Relaxed structures from a DFT study of an O vacancy near the interface of amorphous ZrO2 on amorphous Al2O3

They can include metastable forms and reference structures, such as a clean host or a free molecule. Learned potentials proposed many of the starting structures, and made any amorphous part.

A periodic cell (Al104O315Zr80, charge +2), relaxed in HSE06:
499
Lattice="11 11 0 -11 11 0 0 0 23.5601" pbc="T T T"
Al 3.35 7.092 0.021
O 0.714 4.442 0.058
Zr 0.085 6.494 0.133
O 0.707 15.497 0.147
Al 3.281 18.126 0.069
Zr 0.026 17.542 0.178
Zr 1.137 9.441 0.343
Zr -6.361 13.223 0.434
Zr 4.601 13.258 0.425
Zr 1.093 20.466 0.393
O -1.419 3.035 0.501
O 3.74 5.372 0.536
O -3.917 7.221 0.533
O 7.103 7.206 0.514
O 2.307 11.127 0.537
O -1.379 14.061 0.507
O 3.726 16.396 0.543
O -8.718 11.171 0.604
Zr 8.034 12.719 0.8
Zr -2.867 12.794 0.806
Zr -6.53 9.961 1.022
Zr 4.484 9.985 0.987
O -0.964 8.056 1.148
Zr -2.921 8.827 1.102
Zr 8.031 8.86 1.071
O -0.919 19.252 1.08
O 1.65 7.539 1.253
O 1.642 18.56 1.272
O -6.643 7.744 1.42
O 4.41 7.722 1.379
O -2.453 10.92 1.431
O 8.544 10.914 1.418
O -3.504 4.972 1.628
O -3.538 15.938 1.581
O 0.959 2.073 1.711
O -4.714 9.749 1.716
O 6.292 9.771 1.733
O 0.864 12.904 1.672
Zr 5.415 5.737 1.86
Zr -5.678 5.757 1.879
Zr -0.265 3.685 1.991
O -6.602 12.048 2.014
O 4.29 12.069 1.974
O -5.986 14.656 2.005
O 4.997 14.652 2.013
O -0.425 5.682 2.113
O -0.783 16.801 2.118
Zr 0.011 14.777 2.164
O 0.771 9.741 2.325
O 0.744 20.826 2.384
O 3.344 9.834 2.639
O 6.89 12.576 2.553
O -3.964 12.686 2.646
O -7.681 9.853 2.683
Zr 2.072 11.533 2.74
Zr -8.887 11.572 2.779
Zr -0.107 7.828 3.048
Zr 3.126 7.866 3.148
O 8.487 8.943 3.122
O 1.596 15.302 3.103
Zr -0.341 19.066 3.079
O -2.598 8.96 3.168
Zr 2.984 18.895 3.222
Zr -3.631 10.772 3.296
O -4.262 17.676 3.339
O 4.065 6.077 3.373
O -4.387 6.655 3.383
Zr 7.38 10.754 3.411
Zr -2.665 16.321 3.381
O 3.916 17.097 3.355
O -1.573 3.511 3.507
Zr -2.816 5.3 3.5
Zr -5.82 13.434 3.63
Zr 5.13 13.35 3.6
O -1.502 14.511 3.557
O 1.536 6.779 3.767
O 1.265 18.074 3.906
O 3.257 12.545 4.112
O -7.733 12.678 4.087
O -1.562 6.868 4.249
O 9.005 11.671 4.246
O -3.997 14.944 4.232
O 6.92 14.891 4.265
O -1.582 17.951 4.392
O 6.089 9.574 4.476
O -2.122 11.48 4.495
O 0.952 11.656 4.453
O -10.021 11.765 4.453
O -4.8 9.693 4.568
Zr 2.655 15.969 4.621
O 4.392 14.885 4.711
O -6.544 14.973 4.747
O 0.126 8.83 4.845
Zr 7.479 7.939 4.882
Zr -3.538 7.96 4.861
Zr 2.894 5.337 4.98
Zr -2.639 13.44 5.039
O -0.061 19.973 4.96
O 3.554 8.309 5.055
O -7.458 8.41 5.069
O 6.437 12.431 5.118
Zr 8.292 13.438 5.062
O -4.645 12.633 5.247
O 1.789 3.638 5.476
Zr -0.515 10.67 5.53
Zr 10.412 10.822 5.533
O -3.488 5.987 5.7
O 8.54 9.554 5.711
O 1.818 14.376 5.657
O -3.478 17.011 5.745
O -2.103 9.006 5.942
Zr -8.693 12.5 5.944
Zr 2.301 12.374 5.969
Zr -5.047 15.648 6.01
Zr 5.794 15.756 6.015
Zr -0.086 18.146 6.076
Zr -0.401 7.274 6.227
Zr 4.763 9.417 6.164
Zr -6.24 9.472 6.183
O 1.604 16.92 6.167
O -0.983 1.965 6.256
O -0.895 5.245 6.305
O 1.458 6.131 6.278
O -6.919 11.436 6.274
O 4.11 11.393 6.306
O -0.949 12.978 6.266
O -0.783 16.179 6.296
O 4.021 5.881 6.541
O 4.146 16.909 6.458
O -4.506 8.365 6.646
O -3.294 3.445 6.724
O 6.485 8.333 6.657
O -3.241 14.494 6.686
O 1.256 10.83 6.784
O -9.721 10.943 6.772
Zr 0.691 4.209 7.141
O -6.142 14.276 7.216
O 4.874 14.261 7.213
Zr 0.743 15.111 7.215
Zr -5.297 12.416 7.426
O 1.128 19.114 7.432
Zr 5.705 12.402 7.478
Zr -2.546 5.187 7.617
O 0.916 8.178 7.558
Zr -3.178 9.693 7.612
Zr 7.799 9.719 7.581
O -1.108 10.534 7.59
O 9.927 10.495 7.594
O -3.242 11.804 7.554
O 7.764 11.818 7.601
Zr -2.46 16.283 7.553
Zr 2.869 17.895 7.705
O -1.558 18.285 7.672
O 1.635 2.441 7.793
Zr 2.655 7.004 7.872
O -1.676 7.192 7.858
O -5.198 10.376 7.937
O 5.803 10.354 7.94
O 1.594 13.305 7.914
O -4.597 5.293 7.977
O -7.238 8.745 7.95
O 3.7 8.773 7.957
O -4.55 16.272 7.976
Zr -1.45 1.629 8.235
Zr -1.486 12.641 8.218
O -0.998 3.745 8.406
O -0.983 14.751 8.422
Zr 0.764 20.896 8.438
O 1.557 16.437 8.54
O 1.488 5.386 8.579
Zr 0.683 9.966 8.553
O -7.048 12.005 8.867
O 3.994 12.001 8.911
Zr -5.899 15.232 9.029
Zr 5.095 15.214 9.06
O -4.853 13.412 9.22
O 6.161 13.407 9.24
O 4.102 17.06 9.443
O 0.065 0.815 9.475
O 4.102 6.04 9.473
O -2.666 9.272 9.482
O 8.369 9.264 9.473
Zr -6.69 10.056 9.548
O -0.022 11.785 9.525
O -2.462 5.519 9.649
Zr 4.301 10.046 9.559
O -2.382 16.604 9.573
Zr -8.748 12.796 9.743
O 3.215 3.64 9.787
O -8.804 10.422 9.805
O 2.182 10.457 9.85
Zr 2.261 12.811 9.802
O 3.222 14.656 9.782
Zr -1.513 18.46 9.921
Zr -1.555 7.404 9.986
O 0.06 19.753 10.022
O -2.04 2.163 10.106
O 2.227 7.386 10.103
O 0.001 8.755 10.101
O -2.068 13.199 10.107
O -5.234 8.523 10.177
O 5.776 8.523 10.161
O 2.287 18.411 10.259
Zr 2.144 5.31 10.497
Zr 2.126 16.357 10.493
Zr -1.397 4.04 10.646
O 0.834 14.738 10.646
Zr -1.386 15.062 10.616
O 0.819 3.735 10.659
O -5.178 10.975 10.688
O 5.812 10.95 10.72
O -0.384 6.07 11.119
Zr -6.517 7.281 11.091
Zr 4.534 7.253 11.077
Zr -5.393 12.912 11.113
Zr 5.616 12.89 11.134
O 5.611 15.043 11.079
O -5.395 15.061 11.069
O -0.332 17.091 11.088
Zr -3.74 9.635 11.212
Zr 7.294 9.63 11.192
Zr -0.783 0.854 11.447
O 3.627 9.05 11.415
O -7.34 9.116 11.446
O -7.308 12.597 11.423
Zr -0.815 11.877 11.476
O 3.702 12.627 11.464
O -2.575 7.877 11.623
Zr 1.528 8.937 11.577
O -2.529 18.875 11.596
Zr 1.562 19.955 11.558
O 1.296 1.447 11.73
O 1.292 12.461 11.749
O -2.77 11.339 11.931
O 8.245 11.336 11.912
O -2.731 15.477 12.133
O -2.74 4.448 12.17
O 3.224 5.995 12.179
O -4.827 6.566 12.205
O 6.199 6.572 12.187
O -0.82 13.75 12.247
O 3.251 16.936 12.197
O -0.82 2.715 12.259
Al -4.459 4.836 12.287
O -0.021 10.138 12.303
Al -4.446 15.836 12.272
O -0.034 21.121 12.281
Al 0.885 3.17 12.372
Al 0.887 14.19 12.372
Al -0.231 6.273 12.892
Al -8.261 12.221 12.898
Al 2.736 12.232 12.923
O -4.529 13.115 12.928
O 6.484 13.104 12.937
Al -0.21 17.294 12.866
O 1.123 7.466 13.001
O 1.148 18.474 13.005
Al -3.463 7.358 13.143
Al -3.423 18.36 13.12
O 0.689 4.784 13.215
O -4.063 9.114 13.171
O 6.973 9.107 13.154
O 0.693 15.799 13.211
O -8.885 10.479 13.394
O 2.122 10.487 13.41
O 2.218 2.894 13.539
Al 8.127 12.337 13.508
Al -2.889 12.352 13.517
O 2.205 13.899 13.558
O -1.895 6.323 13.696
O -1.877 17.329 13.682
Al 2.766 6.611 13.817
O -6.753 11.653 13.813
O 4.254 11.657 13.824
O 9.831 11.747 13.842
O -1.168 11.771 13.837
Al 2.762 17.599 13.812
O -4.378 4.635 14.049
O -4.36 15.653 14.033
Al -2.592 4.555 14.146
O -7.437 8.197 14.144
Al -10.674 10.68 14.061
Al 0.328 10.694 14.072
Al -2.575 15.573 14.138
O 3.548 8.21 14.158
Al -7.42 10.024 14.427
Al 3.586 10.034 14.442
Al -5.379 12.54 14.404
Al 5.637 12.533 14.413
O -2.35 13.838 14.444
O -2.349 2.821 14.454
O 4.4 5.891 14.638
O -3.971 11.474 14.708
O 7.039 11.459 14.706
O 4.389 16.88 14.67
Al 1.524 4.075 14.843
Al -4.149 9.705 14.845
Al 6.864 9.688 14.833
Al 1.52 15.085 14.85
O -4.22 7.332 14.913
O 6.788 7.341 14.901
O 0.849 1.197 15.085
Al -0.78 2.118 15.092
O 0.844 12.198 15.105
Al -0.786 13.128 15.097
O 1.961 5.824 15.244
Al -6.088 7.548 15.197
Al 4.916 7.558 15.187
Al -5.581 15.643 15.291
Al 5.405 15.627 15.31
O 1.952 16.829 15.25
O -5.818 9.506 15.443
O 5.191 9.504 15.436
O -0.192 9.646 15.397
O -0.185 20.641 15.396
O -0.174 3.832 15.487
O -5.773 13.85 15.535
O -0.178 14.838 15.487
O 5.228 13.826 15.563
O -2.778 9.184 15.831
O 8.231 9.179 15.831
O -7.949 10.785 15.948
O -2.575 5.21 15.972
O 3.07 10.808 15.962
O -2.573 16.216 15.969
Al -2.799 7.315 16.094
Al -2.795 18.314 16.091
O 2.384 3.179 16.169
Al -8.817 12.324 16.225
Al 2.184 12.34 16.236
O 2.381 14.191 16.178
O -1.024 7.083 16.387
O -1.022 18.082 16.39
Al -1.682 10.417 16.548
Al 9.324 10.417 16.542
O -1.4 12.217 16.489
O 9.619 12.216 16.496
Al -0.77 5.184 16.608
Al -0.768 16.188 16.614
Al 0.051 8.459 16.684
Al 0.055 19.456 16.685
O 4.333 7.357 16.849
O -6.661 7.374 16.863
Al 2.246 6.24 16.988
Al 2.239 17.239 16.993
O -5.153 15.886 17.054
O 5.844 15.887 17.065
Al -6.647 10.307 17.16
Al 4.348 10.319 17.184
O 1.62 7.913 17.338
Al -5.51 13.433 17.303
Al 5.493 13.427 17.335
O 1.62 18.91 17.342
O -5.734 11.764 17.382
Al -3.369 4.662 17.506
O 0.704 5.495 17.536
O 5.289 11.753 17.458
O -3.766 13.852 17.532
O 7.239 13.854 17.54
Al -3.363 15.658 17.507
O 0.703 16.493 17.546
O -3.641 7.157 17.685
Al -2.519 12.647 17.75
Al 8.49 12.649 17.744
O -3.644 18.154 17.678
O -0.648 9.7 17.818
O -2.98 10.962 17.828
O 8.021 10.967 17.816
O -0.649 20.697 17.816
O -8.545 12.533 17.935
O 2.467 12.546 17.943
Al 2.513 3.374 17.96
Al -5.379 7.639 18.012
Al 5.615 7.623 17.999
Al 2.517 14.388 17.969
O -1.433 4.372 18.11
O 3.174 5.171 18.07
O -1.435 15.366 18.111
O 3.179 16.18 18.073
O 5.538 9.349 18.199
O -5.445 9.367 18.199
O -8.017 10.056 18.387
O 2.971 10.069 18.397
Al 4.886 4.977 18.618
O -6.614 14.162 18.58
O 4.389 14.175 18.598
Al 4.888 15.993 18.633
Al 2.124 8.655 18.872
Al -4.087 10.208 18.925
Al 6.891 10.225 18.899
Al 2.13 19.647 18.877
O 1.144 3.533 19.14
O 1.15 14.542 19.145
Al 0.129 5.039 19.21
Al 0.128 16.041 19.225
O -1.903 2.048 19.322
O -3.407 5.104 19.252
O -1.902 13.044 19.323
O -3.399 16.107 19.253
O -5.692 6.59 19.371
O 5.299 6.572 19.355
Al -0.322 10.372 19.427
Al -8.328 11.486 19.433
Al 2.663 11.503 19.445
Al -0.321 21.361 19.425
Al -3.006 6.937 19.472
Al -2.996 17.943 19.457
O -1.276 6.839 19.687
O -3.348 8.815 19.733
O 7.65 8.832 19.707
O -10.153 11.61 19.742
O 0.838 11.627 19.749
O -1.27 17.834 19.68
Al -2.215 3.823 19.76
O 0.671 8.978 19.847
Al -2.206 14.822 19.773
O 0.67 19.97 19.844
O 1.109 6.225 20.173
O 3.038 7.912 20.16
O 1.11 17.224 20.181
O 3.032 18.91 20.174
O -4.317 11.404 20.285
O 6.681 11.411 20.277
Al 0.989 2.279 20.373
Al 0.977 13.302 20.391
O -5.658 15.412 20.443
O -8.261 12.979 20.463
O 2.729 12.991 20.477
O 5.328 15.435 20.464
Al 0.001 7.544 20.608
O -1.569 10.77 20.585
O 9.442 10.782 20.588
Al -7.027 14.191 20.551
Al 3.953 14.212 20.571
Al 0.001 18.539 20.616
O -0.77 4.231 20.718
Al -2.758 12.265 20.721
Al 8.239 12.265 20.713
O -0.76 15.211 20.739
O -7.267 10.616 20.756
O 3.736 10.626 20.76
Al 2.693 6.293 20.971
Al 2.676 17.303 21.009
O -3.174 14.027 21.069
O 7.832 14.036 21.078
Al -5.305 6.076 21.192
Al 5.718 6.055 21.158
O -3.746 6.931 21.205
O -3.746 17.943 21.179
O 2.979 4.512 21.308
O 2.965 15.523 21.347
Al -3.771 8.668 21.442
Al 7.227 8.681 21.411
Al -7.056 8.871 21.387
Al 3.957 8.876 21.363
Al -5.748 11.269 21.443
Al 5.255 11.29 21.439
O -5.951 13.209 21.596
O 5.042 13.223 21.59
O -5.356 9.351 21.721
O 5.645 9.359 21.721
Al -4.643 14.444 21.838
Al 6.352 14.463 21.834
O 4.322 6.93 21.917
O -6.701 6.951 21.95
O 0.415 2.373 22.083
O 0.426 13.387 22.101
O 0.065 8.045 22.33
Al -1.512 10.606 22.334
Al 9.495 10.609 22.336
O 0.048 19.054 22.328
Al -0.673 3.834 22.478
O -2.572 11.988 22.501
O 8.409 11.983 22.494
Al -0.668 14.837 22.547
O -4.649 5.058 22.622
O 1.967 6.325 22.645
O -2.609 9.256 22.64
O 8.373 9.272 22.618
O -4.634 16.048 22.597
O 1.929 17.342 22.669
O -1.587 16.484 22.946
O -1.596 5.443 22.988
O 3.123 8.9 23.035
Al 2.501 4.52 23.065
O -7.911 8.932 23.057
O 0.018 10.916 23.102
Al 2.464 15.54 23.109
O 0.012 21.953 23.124
O -5.947 11.342 23.223
O 5.104 11.375 23.225
O -8.227 13.758 23.413
O 2.736 13.77 23.439
Al 1.292 1.562 23.492
Al -3.273 5.684 23.535
Al 1.246 12.519 23.491
O -4.436 13.674 23.512
O 6.544 13.701 23.504
Al -3.254 16.672 23.506

A periodic cell (Al104O315Zr80, charge +1, net moment 1 μB), relaxed in HSE06:
499
Lattice="11 11 0 -11 11 0 0 0 23.5601" pbc="T T T"
O 0.707 4.456 0.049
O 0.724 15.501 0.141
Zr 0.047 6.47 0.199
Zr 0.033 17.534 0.222
O -1.451 3.065 0.26
Zr 1.11 9.427 0.354
Zr -6.371 13.211 0.445
Zr 1.097 20.474 0.369
O 3.81 5.344 0.513
O -3.959 7.18 0.548
O 7.035 7.176 0.511
O 2.298 11.11 0.529
O -8.71 11.161 0.548
Zr 4.617 13.243 0.454
O -1.379 14.056 0.508
O 3.851 16.356 0.513
Zr -2.882 12.796 0.811
Zr 8.081 12.772 0.827
Zr -6.564 9.972 1.039
Zr 4.443 9.99 1.004
Zr -2.97 8.804 1.094
Zr 7.977 8.839 1.05
O -1.056 19.173 1.068
O -1.037 8.06 1.154
O 1.488 7.561 1.387
O -6.671 7.721 1.447
O 4.375 7.696 1.4
O -2.493 10.912 1.41
O 8.49 10.904 1.397
O 1.398 18.628 1.468
O -3.509 4.931 1.631
O -3.541 15.924 1.584
O 0.885 2 1.658
O -4.753 9.729 1.738
O 6.24 9.741 1.747
O 0.859 12.896 1.665
Zr 5.425 5.717 1.892
Zr -0.429 3.541 1.973
Zr -5.62 5.712 1.95
O -6.628 12.015 2.014
O 4.289 12.034 1.99
O -5.993 14.629 2.025
O -0.706 5.618 2.115
O 4.993 14.632 2.059
O -0.801 16.729 2.116
Zr 0.002 14.758 2.175
O 0.675 9.811 2.311
O 0.608 20.944 2.309
O -7.803 9.818 2.643
O 3.26 9.8 2.631
O 6.89 12.593 2.607
O -3.991 12.675 2.643
Zr 2.036 11.525 2.745
Zr -8.962 11.577 2.755
Zr -0.142 7.881 3.045
Zr -0.32 19.118 3.022
O 8.472 8.956 3.112
O 1.603 15.303 3.085
Zr 3.078 7.829 3.154
O -2.603 8.96 3.161
Zr 2.965 18.86 3.241
Zr -3.636 10.763 3.292
O -4.261 17.674 3.341
O 4.034 6.048 3.379
O -4.358 6.655 3.4
Zr 7.391 10.755 3.354
Zr -2.645 16.327 3.381
O 3.913 17.078 3.377
Zr -2.705 5.312 3.479
Zr 5.125 13.337 3.644
Zr -5.846 13.411 3.645
O -1.503 14.497 3.569
O -1.55 3.585 3.736
O 1.487 6.767 3.811
O 1.24 18.072 4
O 3.237 12.54 4.115
O -7.767 12.669 4.071
O -3.993 14.951 4.231
O -1.553 6.915 4.303
O 8.944 11.665 4.32
O 6.921 14.937 4.275
O -1.565 17.969 4.354
O 6.123 9.628 4.502
O -2.131 11.496 4.478
O 0.932 11.666 4.461
O -10.056 11.781 4.45
O -4.805 9.702 4.576
Zr 2.654 15.937 4.624
O 4.384 14.877 4.744
O -6.545 14.955 4.76
Zr -3.53 7.954 4.874
Zr 7.499 7.951 4.879
O 0.132 8.862 4.852
O -0.033 20.015 4.904
Zr 2.879 5.312 4.989
O 3.569 8.312 5.038
Zr -2.651 13.445 5.043
O -7.452 8.429 5.055
Zr 8.287 13.481 5.092
O 6.356 12.539 5.236
O -4.655 12.643 5.261
O 1.792 3.623 5.506
Zr -0.541 10.689 5.543
Zr 10.396 10.823 5.546
O -3.467 6.009 5.74
O 1.784 14.364 5.651
O -3.456 17.02 5.735
O 8.598 9.485 5.752
O -2.121 9.066 5.933
Zr -8.709 12.499 5.934
Zr 2.287 12.371 5.97
Zr -5.034 15.655 6.005
Zr 5.819 15.76 6.016
Zr -0.026 18.146 5.993
Zr -0.365 7.277 6.224
Zr 4.767 9.422 6.157
Zr -6.236 9.482 6.182
O 1.636 16.895 6.182
O -0.961 1.985 6.289
O -0.877 5.264 6.34
O 1.472 6.122 6.302
O -6.921 11.448 6.274
O 4.09 11.387 6.314
O -0.958 12.963 6.27
O -0.763 16.2 6.285
O 4.026 5.88 6.538
O 4.172 16.934 6.468
O 6.485 8.335 6.652
O -4.506 8.374 6.655
O -3.233 14.507 6.686
O -3.289 3.473 6.761
O 1.244 10.835 6.79
O -9.719 10.938 6.767
Zr 0.687 4.204 7.163
O -6.13 14.29 7.223
O 4.865 14.283 7.229
Zr 0.747 15.121 7.225
Zr -5.3 12.424 7.428
Zr 5.715 12.419 7.435
O 1.134 19.114 7.398
Zr -2.442 16.311 7.549
Zr -2.542 5.219 7.626
O 0.945 8.184 7.564
Zr -3.179 9.699 7.617
Zr 7.802 9.713 7.586
O -1.11 10.54 7.613
O 9.935 10.501 7.611
O -3.244 11.811 7.559
O 7.776 11.816 7.583
Zr 2.887 17.892 7.705
O -1.556 18.279 7.697
O 1.642 2.433 7.811
Zr 2.677 6.999 7.876
O -1.659 7.231 7.858
O -5.201 10.384 7.939
O 5.806 10.369 7.933
O 1.6 13.316 7.92
O -4.592 5.311 7.994
O -7.242 8.754 7.951
O 3.714 8.77 7.957
O -4.538 16.289 7.968
Zr -1.451 1.63 8.242
Zr -1.486 12.646 8.223
O -0.993 3.755 8.433
O -0.977 14.76 8.419
Zr 0.77 20.887 8.428
O 1.49 5.393 8.597
Zr 0.688 9.969 8.555
O 1.562 16.45 8.551
O -7.036 12.012 8.879
O 3.993 12.012 8.922
Zr -5.881 15.246 9.025
Zr 5.105 15.222 9.058
O -4.844 13.42 9.221
O 6.171 13.413 9.23
O 4.102 17.068 9.449
O 0.069 0.818 9.484
O 4.109 6.045 9.469
O -2.659 9.281 9.493
O 8.374 9.272 9.476
Zr -6.687 10.062 9.548
Zr 4.309 10.058 9.548
O -0.015 11.795 9.532
O -2.386 16.598 9.582
O -2.452 5.542 9.658
Zr -8.749 12.797 9.745
O 3.231 3.641 9.792
O -8.801 10.425 9.802
Zr 2.271 12.816 9.804
O 3.224 14.664 9.795
O 2.187 10.456 9.852
Zr -1.508 18.459 9.905
Zr -1.545 7.418 9.988
O 0.069 19.75 10.016
O -2.038 2.168 10.12
O 2.255 7.391 10.127
O 0.017 8.755 10.107
O -2.063 13.207 10.111
O -5.233 8.528 10.18
O 5.779 8.523 10.158
O 2.294 18.419 10.274
Zr 2.16 5.304 10.502
Zr 2.13 16.358 10.497
Zr -1.39 4.048 10.646
Zr -1.385 15.07 10.618
O 0.831 3.733 10.664
O -5.173 10.982 10.691
O 5.818 10.95 10.719
O 0.831 14.746 10.652
O -0.377 6.074 11.123
Zr -6.52 7.289 11.095
Zr 4.527 7.268 11.076
Zr -5.401 12.92 11.105
Zr 5.622 12.893 11.115
O 5.614 15.044 11.081
O -5.387 15.067 11.07
O -0.331 17.095 11.091
Zr -3.738 9.642 11.212
Zr 7.298 9.628 11.191
Zr -0.781 0.86 11.447
O 3.638 9.067 11.424
O -7.31 12.599 11.43
O -7.336 9.127 11.451
Zr -0.807 11.882 11.477
O 3.71 12.63 11.472
O -2.568 7.887 11.628
Zr 1.542 8.946 11.58
O -2.532 18.874 11.589
Zr 1.565 19.961 11.555
O 1.295 1.447 11.741
O 1.297 12.467 11.756
O -2.762 11.342 11.933
O 8.25 11.333 11.913
O -2.728 15.484 12.144
O -2.739 4.455 12.173
O 3.234 5.992 12.186
O -4.826 6.57 12.205
O 6.196 6.577 12.191
O 3.252 16.939 12.202
O -0.816 2.724 12.265
Al -4.46 4.839 12.285
O -0.017 10.143 12.306
O -0.818 13.751 12.256
Al -4.445 15.843 12.275
O -0.034 21.12 12.28
Al 0.889 3.173 12.375
Al 0.888 14.196 12.376
Al -0.225 6.279 12.893
Al -8.263 12.222 12.902
Al 2.74 12.238 12.926
O -4.528 13.114 12.921
O 6.486 13.099 12.928
Al -0.211 17.3 12.867
O 1.13 7.47 13.006
O 1.148 18.478 13.011
Al -3.461 7.363 13.137
Al -3.422 18.364 13.113
O 0.695 4.789 13.218
O -4.065 9.118 13.171
O 6.975 9.109 13.155
O 0.69 15.803 13.22
O -8.884 10.476 13.396
O 2.125 10.486 13.413
O 2.225 2.9 13.54
Al 8.127 12.335 13.504
Al -2.885 12.355 13.514
O 2.21 13.909 13.561
O -1.893 6.33 13.697
O -1.878 17.338 13.688
Al 2.765 6.611 13.817
O -6.755 11.655 13.817
O 4.25 11.66 13.835
O 9.83 11.747 13.842
O -1.169 11.77 13.846
Al 2.755 17.6 13.813
O -4.381 4.631 14.047
O -4.362 15.649 14.036
Al -2.594 4.556 14.139
O -7.434 8.196 14.142
Al -10.675 10.679 14.056
Al 0.331 10.695 14.073
Al -2.576 15.575 14.137
O 3.55 8.208 14.158
Al -7.418 10.022 14.425
Al 3.588 10.034 14.445
Al -5.376 12.542 14.394
Al 5.64 12.534 14.404
O -2.348 13.84 14.447
O -2.35 2.822 14.453
O 4.397 5.885 14.642
O -3.97 11.478 14.708
O 7.04 11.46 14.705
O 4.385 16.874 14.668
Al 1.526 4.079 14.842
Al -4.146 9.708 14.844
Al 6.865 9.688 14.833
O -4.22 7.334 14.907
O 6.787 7.34 14.898
Al 1.522 15.086 14.854
O 0.853 1.198 15.073
Al -0.779 2.119 15.085
O 0.851 12.202 15.097
Al -0.781 13.131 15.095
O 1.958 5.828 15.249
Al -6.087 7.542 15.189
Al 4.918 7.554 15.183
Al -5.582 15.638 15.293
Al 5.403 15.621 15.307
O 1.949 16.831 15.259
O -5.816 9.508 15.441
O 5.192 9.504 15.433
O -0.184 9.652 15.407
O -0.18 20.643 15.398
O -0.171 3.833 15.485
O -5.769 13.84 15.54
O -0.173 14.839 15.498
O 5.233 13.818 15.564
O -2.771 9.186 15.823
O 8.236 9.176 15.825
O -7.946 10.782 15.949
O -2.577 5.216 15.96
O 3.066 10.8 15.969
O -2.569 16.217 15.969
Al -2.792 7.313 16.076
Al -2.789 18.308 16.078
O 2.386 3.18 16.164
Al -8.815 12.324 16.214
Al 2.183 12.337 16.236
O 2.382 14.19 16.183
O -1.02 7.086 16.379
O -1.017 18.081 16.388
Al -1.676 10.422 16.547
Al 9.325 10.417 16.539
O -1.384 12.223 16.493
O 9.627 12.216 16.491
Al -0.772 5.184 16.603
Al -0.765 16.188 16.624
Al 0.051 8.461 16.693
Al 0.056 19.458 16.687
O 4.335 7.357 16.843
O -6.661 7.374 16.853
Al 2.237 6.243 16.992
Al 2.234 17.239 17
O -5.151 15.891 17.05
O 5.844 15.889 17.058
Al -6.645 10.295 17.156
Al 4.34 10.309 17.191
Al -5.505 13.42 17.308
Al 5.494 13.414 17.337
O 1.618 7.915 17.353
O -5.729 11.75 17.411
O 1.62 18.911 17.351
Al -3.369 4.667 17.499
O 0.692 5.507 17.544
O 5.287 11.74 17.474
O -3.764 13.855 17.537
O 7.239 13.852 17.546
Al -3.365 15.666 17.51
O 0.695 16.508 17.571
O -3.631 7.157 17.669
Al -2.506 12.656 17.746
Al 8.5 12.652 17.739
O -3.634 18.145 17.669
O -0.649 9.702 17.827
O -2.983 10.976 17.808
O 8.016 10.973 17.798
O -0.652 20.693 17.817
O -8.547 12.527 17.922
O 2.45 12.539 17.945
Al 2.518 3.37 17.954
Al -5.37 7.628 17.993
Al 5.624 7.616 17.989
Al 2.516 14.381 17.976
O -1.451 4.363 18.087
O 3.166 5.171 18.064
O -1.441 15.364 18.113
O 3.169 16.18 18.077
O 5.535 9.339 18.193
O -5.445 9.354 18.191
O -8.011 10.042 18.39
O 2.966 10.063 18.41
Al 4.876 4.973 18.607
O -6.618 14.162 18.559
O 4.379 14.167 18.577
Al 4.879 15.983 18.623
Al 2.114 8.652 18.892
Al -4.097 10.226 18.899
Al 6.881 10.236 18.88
Al 2.125 19.643 18.889
O 1.141 3.538 19.122
O -3.405 5.117 19.246
Al 0.12 5.051 19.215
O 1.145 14.547 19.151
Al 0.121 16.049 19.249
O -1.878 2.032 19.314
O -5.69 6.583 19.347
O 5.301 6.566 19.34
O -1.888 13.036 19.322
O -3.398 16.111 19.259
Al -2.978 6.954 19.446
Al -0.328 10.366 19.444
Al -8.323 11.483 19.419
Al 2.655 11.505 19.45
Al -2.98 17.951 19.446
Al -0.327 21.354 19.43
Al -2.23 3.811 19.739
O -1.25 6.841 19.666
O -3.319 8.843 19.694
O 7.659 8.841 19.677
O -10.146 11.595 19.725
O -1.254 17.827 19.685
O 0.833 11.624 19.759
Al -2.212 14.815 19.773
O 0.661 8.97 19.869
O 0.662 19.959 19.853
O 1.104 6.211 20.218
O 3.027 7.907 20.182
O 3.018 18.903 20.198
Al 0.995 2.27 20.34
O -4.321 11.409 20.273
O 6.674 11.405 20.267
O 1.098 17.206 20.257
O -8.255 12.981 20.431
Al 0.966 13.303 20.395
O -5.675 15.406 20.426
O 5.305 15.428 20.44
O 2.722 13.001 20.472
Al -0.002 7.535 20.647
O -1.573 10.768 20.602
O 9.435 10.767 20.589
Al -7.04 14.2 20.565
Al 3.944 14.218 20.592
Al -0.001 18.539 20.649
O -0.788 4.24 20.682
Al -2.757 12.258 20.716
Al 8.239 12.258 20.709
O -0.77 15.199 20.746
O -7.275 10.623 20.757
O 3.722 10.636 20.768
Al 2.685 6.29 21.009
O -3.194 14.009 21.044
O 7.791 14.01 21.014
Al 2.675 17.3 21.049
Al 5.751 6.043 21.124
Al -5.243 6.054 21.133
O -3.727 6.964 21.154
O -3.736 17.962 21.154
O 2.967 4.512 21.336
Al -3.76 8.692 21.396
Al 7.224 8.697 21.378
Al -7.047 8.891 21.368
Al 3.949 8.893 21.361
Al -5.747 11.275 21.441
Al 5.253 11.293 21.443
O 2.957 15.528 21.383
O -5.965 13.208 21.601
O 5.035 13.222 21.6
O -5.349 9.361 21.678
O 5.64 9.364 21.692
Al -4.646 14.43 21.835
Al 6.361 14.438 21.845
O -6.63 6.938 21.908
O 4.362 6.918 21.894
O 0.459 2.384 22.037
O 0.431 13.384 22.108
Al 9.464 10.617 22.345
Al -0.637 3.864 22.428
O 0.075 8.032 22.368
Al -1.532 10.607 22.356
O 0.086 19.049 22.361
O -4.573 5.053 22.55
O -2.586 11.995 22.501
O 8.394 11.988 22.486
O -4.589 16.04 22.549
O -2.634 9.255 22.637
O 8.354 9.263 22.606
Al -0.659 14.841 22.558
O 2.007 6.354 22.715
O 2.015 17.385 22.773
O -1.591 5.516 22.934
O 3.137 8.871 23.05
O -1.582 16.486 22.955
Al 2.491 4.521 23.101
O -7.863 8.891 23.067
O 0.007 10.908 23.104
O 0.007 21.938 23.091
O -5.944 11.329 23.224
O 5.082 11.361 23.227
Al 2.498 15.536 23.152
O -8.232 13.756 23.437
Al 1.278 1.556 23.455
Al -3.253 5.661 23.545
Al 3.481 7.059 23.521
Al 1.252 12.51 23.491
O -4.449 13.677 23.513
O 6.537 13.712 23.524
O 2.748 13.763 23.464
Al -3.253 16.663 23.514
Al 3.516 18.078 23.536
